Relaxed surfaces of LiVF6 (R-3)

Miller indices refer to the conventional cell with roughly a = 4.8 Å, c = 13.1 Å. A slab's termination, or an adsorbate's site, needn't be the most stable one. Unless it was free, the lattice is the bulk crystal's, which may come from another functional.

A (01-12) slab (18 F, 3 Li and 3 V atoms), relaxed in r2SCAN+rVV10:
24
Lattice="4.8769 0 0 0 5.2074 0 0 0 24.9972" pbc="T T F"
F 4.32 0.211 7.232
F 0.956 1.809 8.448
F 1.466 4.551 8.47
V 0.032 0.335 8.858
Li 2.418 2.949 9.059
F 3.495 1.342 9.294
F 4.02 4.052 9.302
F 0.584 0.47 10.563
F 1.796 3.09 10.847
F 3.871 2.299 12.034
F 3.277 4.743 12.043
Li 0 0.64 12.499
V 2.438 3.244 12.499
F 1.6 1.744 12.955
F 1.006 4.188 12.963
F 3.081 3.397 14.15
F 4.293 0.81 14.434
F 0.857 2.435 15.695
F 1.382 5.145 15.703
Li 2.458 3.538 15.939
V 4.845 0.945 16.14
F 3.41 1.936 16.527
F 3.921 4.678 16.549
F 0.557 1.068 17.765

A (11-26) slab (42 F, 7 Li and 7 V atoms), relaxed in r2SCAN+rVV10:
56
Lattice="7.1345 0 0 -3.3337 7.7614 0 0 0 26.9885" pbc="T T F"
F 0.398 5.962 7.104
F 1.014 3.532 7.374
F 2.537 5.284 8.278
V 0.776 4.89 8.412
F -0.971 4.471 8.61
Li 4.356 5.079 8.804
F 0.141 1.453 8.976
F -2.327 6.857 9.02
F 0.56 6.298 9.547
F 1.156 3.906 9.875
F 2.395 0.912 10.016
V 0.698 0.392 10.223
Li 4.237 0.237 10.331
F 2.83 7.537 10.429
F 3.976 4.496 10.536
F 4.783 2.138 10.691
F 0.431 1.649 11.452
F -2.124 7.036 11.541
F -0.972 4.023 11.662
Li 0.943 3.525 11.764
V 4.501 3.436 11.886
F 2.818 2.896 12.073
F 0.611 7.715 12.197
F 1.47 5.354 12.294
F 4.196 4.76 13.029
F 5.023 2.373 13.195
F 2.831 7.22 13.289
Li -2.4 6.63 13.494
V 1.168 6.63 13.494
F -0.496 6.041 13.699
F 0.646 3.127 13.793
F 1.473 0.739 13.96
F 4.199 0.145 14.694
F 1.725 5.546 14.792
F 2.851 2.604 14.916
V 1.168 2.063 15.103
Li 4.726 1.975 15.224
F -0.493 1.477 15.326
F 4.459 6.224 15.448
F 5.238 3.85 15.536
F 0.886 3.361 16.297
F 1.693 1.004 16.453
F -0.495 5.723 16.56
Li 1.432 5.262 16.658
V -2.164 5.108 16.765
F 3.274 4.587 16.972
F 4.513 1.593 17.113
F 1.775 6.963 17.441
F -1.606 4.047 18.013
F -2.472 6.403 17.968
Li 1.313 0.42 18.185
F 6.64 1.028 18.378
V 4.893 0.609 18.577
F 3.132 0.215 18.711
F 4.655 1.968 19.615
F 1.937 7.299 19.885

A (11-20) slab (30 F, 5 Li and 5 V atoms), relaxed in r2SCAN+rVV10:
40
Lattice="5.2074 0 0 0.6399 7.1057 0 0 0 27.2049" pbc="T T F"
F 1.277 3.772 7.123
F 4.052 3.889 7.754
F 0.193 1.761 8.145
V 0.337 3.517 8.551
Li 5.123 0.066 8.947
F 0.522 5.274 8.995
F 1.816 3.164 9.518
F 3.441 0.432 9.686
F 4.61 3.21 10.073
F 1.047 0.441 10.408
F 3.056 5.453 10.571
Li 2.95 3.532 11.056
V 3.225 7.1 11.199
F 2.776 1.66 11.769
F 4.76 6.661 11.97
F 1.291 3.976 12.176
F 4.042 3.973 12.719
F 2.325 6.656 12.659
F 0.189 1.87 13.018
Li 0 0 13.602
V 0.32 3.553 13.602
F 5.658 5.235 14.187
F 3.522 0.45 14.546
F 1.805 3.133 14.486
F 4.557 3.13 15.029
F 1.087 0.445 15.235
F 3.072 5.446 15.436
V 2.623 0.006 16.006
Li 2.897 3.574 16.149
F 2.792 1.653 16.634
F 4.8 6.664 16.797
F 1.237 3.896 17.132
F 2.406 6.673 17.519
F 4.032 3.942 17.687
F 5.325 1.832 18.21
Li 0.724 7.039 18.258
V 5.51 3.589 18.654
F 5.655 5.344 19.06
F 1.795 3.217 19.451
F 4.57 3.334 20.081

A (10-11) slab (36 F, 6 Li and 6 V atoms), relaxed in r2SCAN+rVV10:
48
Lattice="5.2074 0 0 -0.6399 8.6184 0 0 0 26.6229" pbc="T T F"
F 5.001 2.081 7.809
F 2.099 6.066 7.858
F 1.181 8.31 8.209
F 4.043 4.329 8.381
Li 0.291 0.509 8.655
F 3.573 7.873 8.805
F 1.238 3.8 8.997
V 2.02 7.082 9.24
V 4.875 3.131 9.269
F 3.397 2.204 9.709
F 0.471 6.385 9.757
F 0.587 1.689 10.103
F 2.917 5.975 10.284
F 1.85 8.273 10.589
F 4.746 3.96 10.829
Li 2.256 1.552 11.198
Li 4.59 5.866 11.378
F 2.117 3.465 11.86
F 4.382 7.737 11.876
F 3.915 1.32 12.37
F 1.052 5.692 12.379
F 1.164 1.014 12.813
F 3.485 5.305 12.903
V 4.887 0.17 13.311
V 1.964 4.479 13.311
F 0.442 3.652 13.72
F 2.763 7.943 13.81
F 2.875 3.266 14.244
F 0.013 7.637 14.253
F 4.753 1.221 14.747
F 1.811 5.493 14.763
Li 4.545 3.091 15.245
Li 1.671 7.405 15.425
F 4.389 4.998 15.794
F 2.077 0.685 16.034
F 1.01 2.983 16.339
F 3.34 7.268 16.52
F 3.456 2.573 16.866
F 0.531 6.753 16.914
V 1.908 1.875 17.383
V 4.26 5.827 17.354
F 2.69 5.157 17.626
F 0.354 1.084 17.817
Li 3.636 8.449 17.968
F -0.115 4.628 18.242
F 2.746 0.648 18.414
F 1.829 2.892 18.765
F 4.134 6.877 18.814

A (01-12) slab (30 F, 5 Li and 5 V atoms), relaxed in r2SCAN+rVV10 with the first 14 atoms held:
40
Lattice="4.8769 0 0 0 5.2074 0 0 0 32.103" pbc="T T F"
F 1.6 1.737 12.939
F 0.993 4.181 12.942
F 3.045 3.396 14.164
F 4.27 0.807 14.386
F 1.446 0.022 15.608
F 0.839 2.466 15.611
V 0 0.96 16.051
Li 2.438 3.564 16.051
F 3.431 1.898 16.495
F 4.038 4.661 16.492
F 0.607 1.112 17.717
F 1.832 3.731 17.939
F 3.277 0.182 19.164
F 3.884 2.946 19.161
F 4.322 0.206 7.214
F 0.961 1.803 8.43
F 1.47 4.545 8.454
V 0.036 0.329 8.838
Li 2.419 2.944 9.058
F 3.501 1.337 9.28
F 4.025 4.049 9.289
F 0.592 0.468 10.545
F 1.81 3.088 10.844
F 3.877 2.305 12.046
F 3.274 4.745 12.048
Li 0.011 0.637 12.439
V 2.438 3.244 12.506
V 2.439 3.883 19.597
Li 4.866 1.283 19.664
F 1.602 2.382 20.055
F 0.999 4.822 20.057
F 3.067 4.039 21.259
F 4.285 1.452 21.558
F 1.376 0.582 22.823
F 0.852 3.078 22.814
Li 2.457 4.183 23.045
V 4.841 1.59 23.265
F 3.407 2.582 23.649
F 3.916 0.116 23.673
F 0.555 1.714 24.888
